Relaxed structures from a DFT study of an adlayer of atomic Cl on Si/Ti-terminated C54-TiSi2(131) (axes a < b < c)

They can include metastable forms and reference structures, such as a clean host or a free molecule. Learned potentials proposed many of the starting structures, and made any amorphous part.

A slab (Cl7Si48Ti24), relaxed in rev-vdW-DF2 with the first 36 atoms held:
79
Lattice="11.2998 0 0 -0.3276 9.7828 0 0 0 25" pbc="T T F"
Ti 2.534 0.134 6.02
Si -0.004 1.211 6
Si 8.731 2.317 6.04
Ti 6.192 3.394 6.02
Si 3.653 4.472 6
Si 1.088 5.578 6.04
Ti 9.849 6.655 6.02
Si 7.311 7.733 6
Si 4.746 8.839 6.04
Si 6.667 0.95 6.575
Si 4.103 2.057 6.615
Ti 1.564 3.134 6.596
Si 10.325 4.211 6.575
Si 7.76 5.317 6.615
Ti 5.221 6.395 6.596
Si 2.682 7.472 6.575
Si 0.117 8.578 6.615
Ti 8.879 9.656 6.596
Si 4.083 0.167 8.302
Si 1.518 1.274 8.342
Ti 10.279 2.351 8.322
Si 7.74 3.428 8.302
Si 5.175 4.535 8.342
Ti 2.636 5.612 8.322
Si 0.098 6.689 8.302
Si 8.832 7.796 8.342
Ti 6.294 8.873 8.322
Si 8.189 1.013 8.918
Ti 5.651 2.09 8.898
Si 3.112 3.168 8.878
Si 0.547 4.274 8.918
Ti 9.308 5.351 8.898
Si 6.769 6.428 8.878
Si 4.204 7.535 8.918
Ti 1.666 8.612 8.898
Si 10.427 9.69 8.878
Ti 6.73 4.562 10.615
Si 4.203 5.676 10.611
Si 7.813 8.903 10.611
Si 5.557 0.252 10.683
Ti 3.046 1.353 10.681
Si 0.515 2.417 10.658
Si 9.226 3.478 10.662
Si 1.619 6.774 10.655
Ti 10.358 7.846 10.671
Si 7.19 2.083 11.129
Si 10.777 5.346 11.092
Si 0.655 9.751 11.125
Ti 9.733 1.034 11.244
Si 4.652 3.25 11.16
Si 8.261 6.502 11.219
Si 3.188 8.666 11.187
Ti 2.112 4.317 11.272
Ti 5.707 7.606 11.371
Si 8.252 4.605 12.827
Ti 7.103 0.229 12.921
Si 4.613 1.369 12.873
Si 5.759 5.623 12.895
Ti 3.197 6.798 12.919
Si 9.306 8.971 12.938
Si 2.025 2.472 12.983
Si 0.938 5.71 13.009
Si 0.555 8.035 12.994
Ti 10.761 3.548 13.069
Si 0.048 0.948 13.349
Si 8.547 2.182 13.279
Si 3.748 4.225 13.435
Si 7.444 7.501 13.404
Ti 9.829 6.507 13.503
Si 4.572 8.793 13.532
Ti 2.509 0.06 13.629
Ti 6.198 3.261 13.617
Cl -0.138 5.07 15.086
Cl 10.492 1.963 15.191
Cl 3.242 5.638 15.16
Cl 5.914 9.393 15.26
Cl 8.273 6.904 15.435
Cl 6.252 3.401 15.838
Cl 2.463 0.189 15.852

A slab (Cl8Si48Ti24), relaxed in rev-vdW-DF2 with the first 36 atoms held:
80
Lattice="11.2998 0 0 -0.3276 9.7828 0 0 0 25" pbc="T T F"
Ti 2.534 0.134 6.02
Si -0.004 1.211 6
Si 8.731 2.317 6.04
Ti 6.192 3.394 6.02
Si 3.653 4.472 6
Si 1.088 5.578 6.04
Ti 9.849 6.655 6.02
Si 7.311 7.733 6
Si 4.746 8.839 6.04
Si 6.667 0.95 6.575
Si 4.103 2.057 6.615
Ti 1.564 3.134 6.596
Si 10.325 4.211 6.575
Si 7.76 5.317 6.615
Ti 5.221 6.395 6.596
Si 2.682 7.472 6.575
Si 0.117 8.578 6.615
Ti 8.879 9.656 6.596
Si 4.083 0.167 8.302
Si 1.518 1.274 8.342
Ti 10.279 2.351 8.322
Si 7.74 3.428 8.302
Si 5.175 4.535 8.342
Ti 2.636 5.612 8.322
Si 0.098 6.689 8.302
Si 8.832 7.796 8.342
Ti 6.294 8.873 8.322
Si 8.189 1.013 8.918
Ti 5.651 2.09 8.898
Si 3.112 3.168 8.878
Si 0.547 4.274 8.918
Ti 9.308 5.351 8.898
Si 6.769 6.428 8.878
Si 4.204 7.535 8.918
Ti 1.666 8.612 8.898
Si 10.427 9.69 8.878
Si 0.528 2.412 10.639
Si 4.203 5.637 10.605
Ti 10.384 7.833 10.628
Si 7.839 8.902 10.586
Si 5.585 0.246 10.656
Ti 3.068 1.341 10.669
Si 9.235 3.51 10.699
Ti 6.725 4.6 10.691
Si 1.573 6.738 10.659
Si 7.164 2.112 11.121
Si 3.146 8.624 11.074
Si 0.658 9.755 11.11
Ti 9.731 1.038 11.245
Si 4.649 3.24 11.196
Si 10.824 5.356 11.155
Si 8.314 6.501 11.19
Ti 2.111 4.303 11.291
Ti 5.744 7.566 11.314
Ti 3.194 6.828 12.812
Si 9.32 8.901 12.834
Ti 7.15 0.247 12.872
Si 2.011 2.425 12.911
Si 8.312 4.652 12.922
Si 0.572 7.976 12.904
Ti 10.809 3.513 13.036
Si 5.671 5.669 13.014
Si 4.535 1.565 13.065
Si 4.538 8.986 13.06
Si 8.584 2.22 13.238
Si 1.039 5.655 13.163
Si 0.043 0.891 13.328
Si 7.362 7.467 13.458
Si 3.671 4.301 13.579
Ti 2.476 0.028 13.699
Ti 6.28 3.281 13.662
Ti 9.831 6.562 13.698
Cl 0.133 4.864 15.045
Cl 3.554 7.861 15.009
Cl 10.319 1.922 15.118
Cl 6.798 8.957 15.116
Cl 3.289 4.291 15.655
Cl 2.073 0.646 15.842
Cl 6.691 3.324 15.848
Cl 9.506 7.233 15.844

A slab (Cl8Si48Ti24), relaxed in rev-vdW-DF2 with the first 36 atoms held:
80
Lattice="11.2998 0 0 -0.3276 9.7828 0 0 0 25" pbc="T T F"
Ti 2.534 0.134 6.02
Si -0.004 1.211 6
Si 8.731 2.317 6.04
Ti 6.192 3.394 6.02
Si 3.653 4.472 6
Si 1.088 5.578 6.04
Ti 9.849 6.655 6.02
Si 7.311 7.733 6
Si 4.746 8.839 6.04
Si 6.667 0.95 6.575
Si 4.103 2.057 6.615
Ti 1.564 3.134 6.596
Si 10.325 4.211 6.575
Si 7.76 5.317 6.615
Ti 5.221 6.395 6.596
Si 2.682 7.472 6.575
Si 0.117 8.578 6.615
Ti 8.879 9.656 6.596
Si 4.083 0.167 8.302
Si 1.518 1.274 8.342
Ti 10.279 2.351 8.322
Si 7.74 3.428 8.302
Si 5.175 4.535 8.342
Ti 2.636 5.612 8.322
Si 0.098 6.689 8.302
Si 8.832 7.796 8.342
Ti 6.294 8.873 8.322
Si 8.189 1.013 8.918
Ti 5.651 2.09 8.898
Si 3.112 3.168 8.878
Si 0.547 4.274 8.918
Ti 9.308 5.351 8.898
Si 6.769 6.428 8.878
Si 4.204 7.535 8.918
Ti 1.666 8.612 8.898
Si 10.427 9.69 8.878
Si 5.654 0.257 10.624
Si 0.519 2.386 10.617
Si 4.187 5.621 10.623
Si 1.564 6.7 10.628
Ti 10.379 7.812 10.585
Si 7.863 8.936 10.617
Ti 3.067 1.311 10.678
Si 9.231 3.499 10.684
Ti 6.703 4.599 10.678
Si 3.055 8.582 11.059
Si 7.169 2.141 11.223
Si 4.651 3.204 11.234
Si 10.853 5.361 11.176
Si 8.3 6.511 11.152
Si 0.613 9.75 11.221
Ti 2.104 4.29 11.301
Ti 5.76 7.564 11.255
Ti 9.72 1.071 11.402
Si 8.297 4.616 12.819
Si 0.562 7.852 12.794
Si 9.364 8.827 12.848
Si 4.534 9.094 12.829
Ti 7.204 0.27 12.948
Si 2.042 2.399 12.93
Ti 10.791 3.512 12.94
Ti 3.126 6.851 12.897
Si 5.604 5.703 12.961
Si 0.122 0.979 13.391
Si 4.494 1.6 13.392
Si 0.953 5.47 13.364
Si 7.338 7.42 13.429
Si 8.597 2.264 13.549
Ti 6.234 3.347 13.648
Si 3.607 4.247 13.61
Ti 9.837 6.506 13.626
Ti 2.19 9.676 13.655
Cl 2.856 7.664 15.116
Cl 6.726 8.816 15.119
Cl 9.956 2.962 15.247
Cl 0.574 0.282 15.401
Cl 3.871 0.986 15.524
Cl 2.902 4.36 15.623
Cl 6.463 3.693 15.829
Cl 9.799 6.679 15.838

A slab (Cl8Si48Ti24), relaxed in rev-vdW-DF2 with the first 36 atoms held:
80
Lattice="11.2998 0 0 -0.3276 9.7828 0 0 0 25" pbc="T T F"
Ti 2.534 0.134 6.02
Si -0.004 1.211 6
Si 8.731 2.317 6.04
Ti 6.192 3.394 6.02
Si 3.653 4.472 6
Si 1.088 5.578 6.04
Ti 9.849 6.655 6.02
Si 7.311 7.733 6
Si 4.746 8.839 6.04
Si 6.667 0.95 6.575
Si 4.103 2.057 6.615
Ti 1.564 3.134 6.596
Si 10.325 4.211 6.575
Si 7.76 5.317 6.615
Ti 5.221 6.395 6.596
Si 2.682 7.472 6.575
Si 0.117 8.578 6.615
Ti 8.879 9.656 6.596
Si 4.083 0.167 8.302
Si 1.518 1.274 8.342
Ti 10.279 2.351 8.322
Si 7.74 3.428 8.302
Si 5.175 4.535 8.342
Ti 2.636 5.612 8.322
Si 0.098 6.689 8.302
Si 8.832 7.796 8.342
Ti 6.294 8.873 8.322
Si 8.189 1.013 8.918
Ti 5.651 2.09 8.898
Si 3.112 3.168 8.878
Si 0.547 4.274 8.918
Ti 9.308 5.351 8.898
Si 6.769 6.428 8.878
Si 4.204 7.535 8.918
Ti 1.666 8.612 8.898
Si 10.427 9.69 8.878
Si 5.626 0.246 10.623
Si 0.529 2.414 10.639
Si 4.199 5.634 10.616
Ti 10.379 7.838 10.632
Si 7.848 8.908 10.589
Ti 3.074 1.334 10.688
Si 9.234 3.507 10.695
Ti 6.724 4.605 10.693
Si 1.555 6.724 10.656
Si 3.115 8.578 11.01
Si 7.162 2.124 11.139
Si 0.652 9.762 11.108
Si 4.654 3.236 11.202
Si 10.81 5.357 11.162
Si 8.311 6.505 11.189
Ti 9.737 1.043 11.253
Ti 2.11 4.301 11.296
Ti 5.75 7.563 11.289
Ti 3.193 6.868 12.849
Si 9.313 8.908 12.846
Ti 7.157 0.261 12.879
Si 1.996 2.423 12.918
Si 8.314 4.658 12.918
Si 0.558 7.987 12.889
Si 4.492 9.109 12.874
Ti 10.813 3.515 13.039
Si 5.665 5.684 13.007
Si 4.487 1.648 13.122
Si 1.034 5.667 13.155
Si 0.049 0.889 13.348
Si 8.587 2.229 13.252
Si 7.34 7.478 13.447
Si 3.655 4.332 13.586
Ti 6.286 3.306 13.671
Ti 9.822 6.569 13.698
Ti 2.484 0.003 13.759
Cl 0.138 4.882 15.044
Cl 10.325 1.931 15.128
Cl 3.271 7.769 15.065
Cl 6.694 8.918 15.09
Cl 3.287 4.264 15.658
Cl 9.457 7.22 15.843
Cl 2.095 0.729 15.874
Cl 6.71 3.375 15.853

A slab (Cl8Si48Ti24), relaxed in rev-vdW-DF2 with the first 36 atoms held:
80
Lattice="11.2998 0 0 -0.3276 9.7828 0 0 0 25" pbc="T T F"
Ti 2.534 0.134 6.02
Si -0.004 1.211 6
Si 8.731 2.317 6.04
Ti 6.192 3.394 6.02
Si 3.653 4.472 6
Si 1.088 5.578 6.04
Ti 9.849 6.655 6.02
Si 7.311 7.733 6
Si 4.746 8.839 6.04
Si 6.667 0.95 6.575
Si 4.103 2.057 6.615
Ti 1.564 3.134 6.596
Si 10.325 4.211 6.575
Si 7.76 5.317 6.615
Ti 5.221 6.395 6.596
Si 2.682 7.472 6.575
Si 0.117 8.578 6.615
Ti 8.879 9.656 6.596
Si 4.083 0.167 8.302
Si 1.518 1.274 8.342
Ti 10.279 2.351 8.322
Si 7.74 3.428 8.302
Si 5.175 4.535 8.342
Ti 2.636 5.612 8.322
Si 0.098 6.689 8.302
Si 8.832 7.796 8.342
Ti 6.294 8.873 8.322
Si 8.189 1.013 8.918
Ti 5.651 2.09 8.898
Si 3.112 3.168 8.878
Si 0.547 4.274 8.918
Ti 9.308 5.351 8.898
Si 6.769 6.428 8.878
Si 4.204 7.535 8.918
Ti 1.666 8.612 8.898
Si 10.427 9.69 8.878
Si 5.639 0.266 10.615
Si 0.5 2.377 10.649
Ti 6.724 4.605 10.648
Si 4.19 5.638 10.62
Ti 10.39 7.809 10.623
Si 7.877 8.947 10.61
Ti 3.073 1.306 10.651
Si 9.209 3.504 10.688
Si 1.565 6.706 10.658
Si 8.308 6.512 11.139
Si 3.075 8.575 11.055
Si 7.127 2.156 11.194
Ti 2.087 4.278 11.22
Si 10.827 5.318 11.17
Ti 5.771 7.596 11.218
Si 4.619 3.25 11.261
Si 0.623 9.763 11.258
Ti 9.708 1.084 11.424
Si 8.289 4.647 12.841
Si 0.589 7.87 12.835
Si 4.542 9.088 12.837
Ti 7.193 0.279 12.902
Si 2.082 2.41 12.894
Si 5.693 5.763 12.888
Ti 3.178 6.854 12.94
Si 9.371 8.859 12.869
Ti 10.817 3.538 13.066
Si 0.135 1.043 13.43
Si 4.531 1.569 13.394
Si 3.629 4.322 13.375
Si 1.083 5.499 13.364
Si 7.356 7.497 13.406
Si 8.509 2.305 13.515
Ti 9.845 6.535 13.597
Ti 6.162 3.424 13.656
Ti 2.199 9.689 13.674
Cl 6.725 8.838 15.11
Cl 1.03 4.284 15.219
Cl 2.874 7.654 15.17
Cl 9.603 2.751 15.339
Cl 0.611 0.32 15.424
Cl 3.872 1.049 15.524
Cl 6.289 3.819 15.838
Cl 9.758 6.655 15.806

A slab (Cl10Si48Ti24), relaxed in rev-vdW-DF2 with the first 36 atoms held:
82
Lattice="11.2998 0 0 -0.3276 9.7828 0 0 0 25" pbc="T T F"
Ti 2.534 0.134 6.02
Si -0.004 1.211 6
Si 8.731 2.317 6.04
Ti 6.192 3.394 6.02
Si 3.653 4.472 6
Si 1.088 5.578 6.04
Ti 9.849 6.655 6.02
Si 7.311 7.733 6
Si 4.746 8.839 6.04
Si 6.667 0.95 6.575
Si 4.103 2.057 6.615
Ti 1.564 3.134 6.596
Si 10.325 4.211 6.575
Si 7.76 5.317 6.615
Ti 5.221 6.395 6.596
Si 2.682 7.472 6.575
Si 0.117 8.578 6.615
Ti 8.879 9.656 6.596
Si 4.083 0.167 8.302
Si 1.518 1.274 8.342
Ti 10.279 2.351 8.322
Si 7.74 3.428 8.302
Si 5.175 4.535 8.342
Ti 2.636 5.612 8.322
Si 0.098 6.689 8.302
Si 8.832 7.796 8.342
Ti 6.294 8.873 8.322
Si 8.189 1.013 8.918
Ti 5.651 2.09 8.898
Si 3.112 3.168 8.878
Si 0.547 4.274 8.918
Ti 9.308 5.351 8.898
Si 6.769 6.428 8.878
Si 4.204 7.535 8.918
Ti 1.666 8.612 8.898
Si 10.427 9.69 8.878
Ti 3.067 1.307 10.649
Si 0.542 2.421 10.636
Si 9.23 3.49 10.648
Ti 6.721 4.568 10.603
Si 4.17 5.676 10.641
Ti 10.376 7.835 10.649
Si 7.837 8.912 10.589
Si 5.548 0.219 10.674
Si 1.56 6.763 10.68
Si 7.123 2.086 11.074
Si 0.658 9.751 11.087
Ti 9.735 1.056 11.233
Si 4.609 3.265 11.19
Si 10.751 5.355 11.188
Si 8.264 6.51 11.187
Si 3.169 8.596 11.168
Ti 2.085 4.346 11.348
Ti 5.757 7.57 11.323
Si 9.31 8.941 12.827
Ti 7.155 0.326 12.943
Si 4.59 1.451 12.877
Si 1.985 2.405 12.886
Si 8.155 4.761 12.87
Si 5.693 5.611 12.865
Si 0.562 8.031 12.925
Si 8.555 2.409 13.059
Ti 3.19 6.814 13.051
Ti 10.782 3.569 13.184
Si 0.038 0.898 13.339
Si 0.948 5.678 13.269
Si 4.648 8.855 13.329
Si 3.75 4.255 13.408
Si 7.354 7.575 13.391
Ti 2.527 0.084 13.591
Ti 6.24 3.274 13.745
Ti 9.823 6.545 13.668
Cl 7.181 0.369 15.234
Cl 10.619 1.739 15.191
Cl 10.281 4.731 15.245
Cl 1.97 5.952 15.18
Cl 4.5 7.661 15.161
Cl 4.151 3.647 15.429
Cl 7.677 6.952 15.388
Cl 10.674 7.934 15.473
Cl 2.554 0.388 15.782
Cl 7.277 3.596 15.757

A slab (Cl10Si48Ti24), relaxed in rev-vdW-DF2 with the first 36 atoms held:
82
Lattice="11.2998 0 0 -0.3276 9.7828 0 0 0 25" pbc="T T F"
Ti 2.534 0.134 6.02
Si -0.004 1.211 6
Si 8.731 2.317 6.04
Ti 6.192 3.394 6.02
Si 3.653 4.472 6
Si 1.088 5.578 6.04
Ti 9.849 6.655 6.02
Si 7.311 7.733 6
Si 4.746 8.839 6.04
Si 6.667 0.95 6.575
Si 4.103 2.057 6.615
Ti 1.564 3.134 6.596
Si 10.325 4.211 6.575
Si 7.76 5.317 6.615
Ti 5.221 6.395 6.596
Si 2.682 7.472 6.575
Si 0.117 8.578 6.615
Ti 8.879 9.656 6.596
Si 4.083 0.167 8.302
Si 1.518 1.274 8.342
Ti 10.279 2.351 8.322
Si 7.74 3.428 8.302
Si 5.175 4.535 8.342
Ti 2.636 5.612 8.322
Si 0.098 6.689 8.302
Si 8.832 7.796 8.342
Ti 6.294 8.873 8.322
Si 8.189 1.013 8.918
Ti 5.651 2.09 8.898
Si 3.112 3.168 8.878
Si 0.547 4.274 8.918
Ti 9.308 5.351 8.898
Si 6.769 6.428 8.878
Si 4.204 7.535 8.918
Ti 1.666 8.612 8.898
Si 10.427 9.69 8.878
Si 5.567 0.208 10.643
Ti 3.059 1.291 10.568
Si 0.508 2.41 10.635
Ti 6.728 4.58 10.643
Si 4.198 5.661 10.603
Si 7.838 8.91 10.611
Si 9.22 3.505 10.684
Si 1.597 6.756 10.671
Ti 10.363 7.825 10.669
Si 7.108 2.119 11.127
Si 4.606 3.245 11.199
Si 10.817 5.337 11.183
Si 8.293 6.483 11.178
Si 3.182 8.646 11.194
Si 0.634 9.768 11.166
Ti 9.71 1.059 11.317
Ti 2.11 4.314 11.317
Ti 5.742 7.583 11.335
Si 4.551 1.346 12.733
Si 2.039 2.328 12.799
Ti 7.1 0.318 12.895
Si 5.718 5.643 12.869
Si 0.61 7.951 12.859
Si 8.205 4.764 13.015
Ti 3.19 6.811 12.959
Si 9.268 8.933 12.959
Ti 10.854 3.514 13.059
Si 8.6 2.378 13.224
Si 1.008 5.551 13.338
Si 0.108 0.889 13.413
Si 3.738 4.261 13.362
Ti 2.533 0.003 13.643
Ti 9.878 6.589 13.615
Si 7.297 7.494 13.565
Si 4.579 8.896 13.571
Ti 6.178 3.202 13.661
Cl 6.811 1.182 15.12
Cl 9.713 2.505 15.126
Cl 0.879 4.288 15.142
Cl 4.095 3.452 15.321
Cl 3.217 6.604 15.259
Cl 0.871 0.447 15.474
Cl 7.14 4.36 15.548
Cl 6.707 7.661 15.589
Cl 3.687 9.642 15.586
Cl 10.099 6.892 15.797

A slab (Cl10Si48Ti24), relaxed in rev-vdW-DF2 with the first 36 atoms held:
82
Lattice="11.2998 0 0 -0.3276 9.7828 0 0 0 25" pbc="T T F"
Ti 2.534 0.134 6.02
Si -0.004 1.211 6
Si 8.731 2.317 6.04
Ti 6.192 3.394 6.02
Si 3.653 4.472 6
Si 1.088 5.578 6.04
Ti 9.849 6.655 6.02
Si 7.311 7.733 6
Si 4.746 8.839 6.04
Si 6.667 0.95 6.575
Si 4.103 2.057 6.615
Ti 1.564 3.134 6.596
Si 10.325 4.211 6.575
Si 7.76 5.317 6.615
Ti 5.221 6.395 6.596
Si 2.682 7.472 6.575
Si 0.117 8.578 6.615
Ti 8.879 9.656 6.596
Si 4.083 0.167 8.302
Si 1.518 1.274 8.342
Ti 10.279 2.351 8.322
Si 7.74 3.428 8.302
Si 5.175 4.535 8.342
Ti 2.636 5.612 8.322
Si 0.098 6.689 8.302
Si 8.832 7.796 8.342
Ti 6.294 8.873 8.322
Si 8.189 1.013 8.918
Ti 5.651 2.09 8.898
Si 3.112 3.168 8.878
Si 0.547 4.274 8.918
Ti 9.308 5.351 8.898
Si 6.769 6.428 8.878
Si 4.204 7.535 8.918
Ti 1.666 8.612 8.898
Si 10.427 9.69 8.878
Ti 3.067 1.307 10.65
Si 0.542 2.421 10.637
Si 9.231 3.491 10.648
Ti 6.721 4.567 10.604
Si 4.17 5.676 10.641
Ti 10.376 7.835 10.649
Si 7.836 8.911 10.589
Si 5.547 0.218 10.674
Si 1.56 6.763 10.68
Si 7.122 2.084 11.072
Si 0.658 9.751 11.088
Ti 9.735 1.055 11.232
Si 4.61 3.265 11.189
Si 10.752 5.355 11.188
Si 8.264 6.511 11.189
Si 3.168 8.596 11.168
Ti 2.086 4.346 11.347
Ti 5.757 7.57 11.324
Si 9.311 8.941 12.827
Ti 7.155 0.325 12.943
Si 4.591 1.452 12.879
Si 1.985 2.406 12.888
Si 8.158 4.761 12.871
Si 5.694 5.611 12.867
Si 0.564 8.031 12.925
Si 8.555 2.408 13.054
Ti 3.191 6.813 13.051
Ti 10.782 3.572 13.188
Si 0.037 0.9 13.338
Si 0.948 5.678 13.268
Si 4.647 8.855 13.328
Si 3.751 4.255 13.407
Si 7.355 7.576 13.392
Ti 2.526 0.085 13.592
Ti 6.241 3.275 13.746
Ti 9.824 6.547 13.67
Cl 7.18 0.368 15.235
Cl 10.614 1.741 15.19
Cl 10.281 4.732 15.249
Cl 1.971 5.951 15.18
Cl 4.499 7.663 15.162
Cl 4.156 3.649 15.429
Cl 7.68 6.951 15.389
Cl 10.675 7.934 15.476
Cl 2.549 0.393 15.782
Cl 7.277 3.595 15.759

A slab (Cl10Si48Ti24), relaxed in rev-vdW-DF2 with the first 36 atoms held:
82
Lattice="11.2998 0 0 -0.3276 9.7828 0 0 0 25" pbc="T T F"
Ti 2.534 0.134 6.02
Si -0.004 1.211 6
Si 8.731 2.317 6.04
Ti 6.192 3.394 6.02
Si 3.653 4.472 6
Si 1.088 5.578 6.04
Ti 9.849 6.655 6.02
Si 7.311 7.733 6
Si 4.746 8.839 6.04
Si 6.667 0.95 6.575
Si 4.103 2.057 6.615
Ti 1.564 3.134 6.596
Si 10.325 4.211 6.575
Si 7.76 5.317 6.615
Ti 5.221 6.395 6.596
Si 2.682 7.472 6.575
Si 0.117 8.578 6.615
Ti 8.879 9.656 6.596
Si 4.083 0.167 8.302
Si 1.518 1.274 8.342
Ti 10.279 2.351 8.322
Si 7.74 3.428 8.302
Si 5.175 4.535 8.342
Ti 2.636 5.612 8.322
Si 0.098 6.689 8.302
Si 8.832 7.796 8.342
Ti 6.294 8.873 8.322
Si 8.189 1.013 8.918
Ti 5.651 2.09 8.898
Si 3.112 3.168 8.878
Si 0.547 4.274 8.918
Ti 9.308 5.351 8.898
Si 6.769 6.428 8.878
Si 4.204 7.535 8.918
Ti 1.666 8.612 8.898
Si 10.427 9.69 8.878
Si 0.536 2.399 10.616
Si 9.221 3.481 10.648
Ti 6.719 4.562 10.585
Si 4.169 5.673 10.643
Ti 10.38 7.841 10.637
Si 7.841 8.917 10.599
Si 5.568 0.224 10.678
Ti 3.057 1.302 10.665
Si 1.571 6.766 10.686
Si 7.151 2.112 11.139
Si 10.759 5.383 11.135
Si 4.615 3.25 11.167
Si 8.262 6.51 11.195
Si 3.17 8.595 11.185
Si 0.652 9.75 11.156
Ti 9.745 1.051 11.271
Ti 5.761 7.564 11.332
Ti 2.083 4.328 11.351
Si 8.19 4.685 12.804
Si 9.351 8.919 12.849
Si 4.595 1.446 12.874
Si 1.934 2.39 12.926
Ti 10.785 3.605 12.917
Si 5.702 5.58 12.853
Ti 7.156 0.311 12.967
Si 0.542 8.047 12.982
Ti 3.208 6.787 13.061
Si 8.625 2.337 13.22
Si 0.951 5.678 13.239
Si 4.648 8.832 13.347
Si 3.768 4.181 13.41
Si 7.382 7.548 13.382
Si 11.247 0.963 13.546
Ti 2.546 0.072 13.604
Ti 9.835 6.494 13.7
Ti 6.272 3.245 13.756
Cl 10.391 4.4 15.124
Cl 2.028 5.85 15.139
Cl 4.528 7.581 15.154
Cl 7.081 0.282 15.26
Cl 4.252 3.625 15.445
Cl 7.726 6.867 15.366
Cl 10.566 1.147 15.535
Cl 10.766 7.619 15.585
Cl 2.666 0.341 15.792
Cl 7.363 3.521 15.757

A slab (Cl11Si48Ti24), relaxed in rev-vdW-DF2 with the first 36 atoms held:
83
Lattice="11.2998 0 0 -0.3276 9.7828 0 0 0 25" pbc="T T F"
Ti 2.534 0.134 6.02
Si -0.004 1.211 6
Si 8.731 2.317 6.04
Ti 6.192 3.394 6.02
Si 3.653 4.472 6
Si 1.088 5.578 6.04
Ti 9.849 6.655 6.02
Si 7.311 7.733 6
Si 4.746 8.839 6.04
Si 6.667 0.95 6.575
Si 4.103 2.057 6.615
Ti 1.564 3.134 6.596
Si 10.325 4.211 6.575
Si 7.76 5.317 6.615
Ti 5.221 6.395 6.596
Si 2.682 7.472 6.575
Si 0.117 8.578 6.615
Ti 8.879 9.656 6.596
Si 4.083 0.167 8.302
Si 1.518 1.274 8.342
Ti 10.279 2.351 8.322
Si 7.74 3.428 8.302
Si 5.175 4.535 8.342
Ti 2.636 5.612 8.322
Si 0.098 6.689 8.302
Si 8.832 7.796 8.342
Ti 6.294 8.873 8.322
Si 8.189 1.013 8.918
Ti 5.651 2.09 8.898
Si 3.112 3.168 8.878
Si 0.547 4.274 8.918
Ti 9.308 5.351 8.898
Si 6.769 6.428 8.878
Si 4.204 7.535 8.918
Ti 1.666 8.612 8.898
Si 10.427 9.69 8.878
Ti 3.063 1.302 10.579
Si 0.514 2.423 10.627
Ti 6.7 4.537 10.572
Si 4.168 5.671 10.604
Si 7.795 8.945 10.645
Si 5.559 0.244 10.679
Si 9.26 3.483 10.671
Si 1.576 6.759 10.665
Ti 10.348 7.854 10.749
Si 4.6 3.253 11.141
Si 8.221 6.503 11.147
Si 3.182 8.629 11.102
Si 7.161 2.079 11.179
Si 10.856 5.367 11.203
Si 0.65 9.769 11.163
Ti 2.083 4.356 11.309
Ti 9.73 1.043 11.376
Ti 5.723 7.597 11.374
Si 4.53 1.475 12.818
Si 2.073 2.381 12.755
Si 8.144 4.682 12.751
Si 5.671 5.579 12.813
Si 0.755 7.772 12.788
Ti 3.245 6.856 12.958
Si 9.226 8.896 13.018
Ti 7.129 0.322 13.062
Ti 10.763 3.685 13.121
Si 0.107 1.091 13.378
Si 8.615 2.329 13.376
Si 4.574 8.928 13.404
Ti 2.493 0.024 13.529
Si 3.573 4.22 13.52
Ti 9.852 6.423 13.491
Si 7.294 7.46 13.493
Ti 6.176 3.295 13.574
Si 1.104 5.584 13.863
Cl 10.137 8.328 15.083
Cl 8.494 1.102 15.188
Cl 0.075 2.312 15.211
Cl 9.587 4.801 15.181
Cl 3.975 6.842 15.167
Cl 5.437 9.689 15.246
Cl 3.222 3.65 15.514
Cl 7.19 7.079 15.555
Cl 6.477 3.67 15.733
Cl 2.054 9.699 15.728
Cl 1.065 6.006 15.932

A slab (Cl11Si48Ti24), relaxed in rev-vdW-DF2 with the first 36 atoms held:
83
Lattice="11.2998 0 0 -0.3276 9.7828 0 0 0 25" pbc="T T F"
Ti 2.534 0.134 6.02
Si -0.004 1.211 6
Si 8.731 2.317 6.04
Ti 6.192 3.394 6.02
Si 3.653 4.472 6
Si 1.088 5.578 6.04
Ti 9.849 6.655 6.02
Si 7.311 7.733 6
Si 4.746 8.839 6.04
Si 6.667 0.95 6.575
Si 4.103 2.057 6.615
Ti 1.564 3.134 6.596
Si 10.325 4.211 6.575
Si 7.76 5.317 6.615
Ti 5.221 6.395 6.596
Si 2.682 7.472 6.575
Si 0.117 8.578 6.615
Ti 8.879 9.656 6.596
Si 4.083 0.167 8.302
Si 1.518 1.274 8.342
Ti 10.279 2.351 8.322
Si 7.74 3.428 8.302
Si 5.175 4.535 8.342
Ti 2.636 5.612 8.322
Si 0.098 6.689 8.302
Si 8.832 7.796 8.342
Ti 6.294 8.873 8.322
Si 8.189 1.013 8.918
Ti 5.651 2.09 8.898
Si 3.112 3.168 8.878
Si 0.547 4.274 8.918
Ti 9.308 5.351 8.898
Si 6.769 6.428 8.878
Si 4.204 7.535 8.918
Ti 1.666 8.612 8.898
Si 10.427 9.69 8.878
Ti 3.078 1.276 10.56
Si 0.531 2.425 10.621
Ti 6.715 4.553 10.596
Si 4.161 5.669 10.639
Ti 10.383 7.84 10.649
Si 7.832 8.928 10.614
Si 5.591 0.207 10.652
Si 9.216 3.502 10.701
Si 1.555 6.757 10.682
Si 4.594 3.249 11.132
Si 0.656 9.768 11.091
Si 7.162 2.101 11.208
Si 10.769 5.373 11.185
Si 8.252 6.508 11.24
Si 3.179 8.584 11.158
Ti 9.73 1.087 11.283
Ti 5.751 7.546 11.302
Ti 2.09 4.34 11.363
Si 4.52 1.409 12.746
Si 2.067 2.338 12.774
Si 8.155 4.643 12.839
Si 5.738 5.581 12.875
Si 0.596 7.961 12.873
Si 9.309 8.961 12.853
Ti 7.122 0.354 13.036
Ti 10.753 3.592 13.093
Ti 3.196 6.805 13.051
Si 0.964 5.622 13.337
Si 0.095 0.942 13.359
Si 3.762 4.218 13.39
Si 7.311 7.63 13.408
Si 4.657 8.83 13.351
Si 8.664 2.256 13.486
Ti 2.528 0.026 13.569
Ti 9.794 6.537 13.622
Ti 6.195 3.142 13.811
Cl 8.765 0.656 15.102
Cl 4.559 7.526 15.142
Cl 5.871 1.012 15.15
Cl 0.162 2.167 15.19
Cl 10.133 4.797 15.213
Cl 1.948 5.993 15.219
Cl 4.035 3.678 15.429
Cl 7.7 7.047 15.404
Cl 10.724 7.952 15.384
Cl 2.649 0.101 15.771
Cl 7.217 3.75 15.807
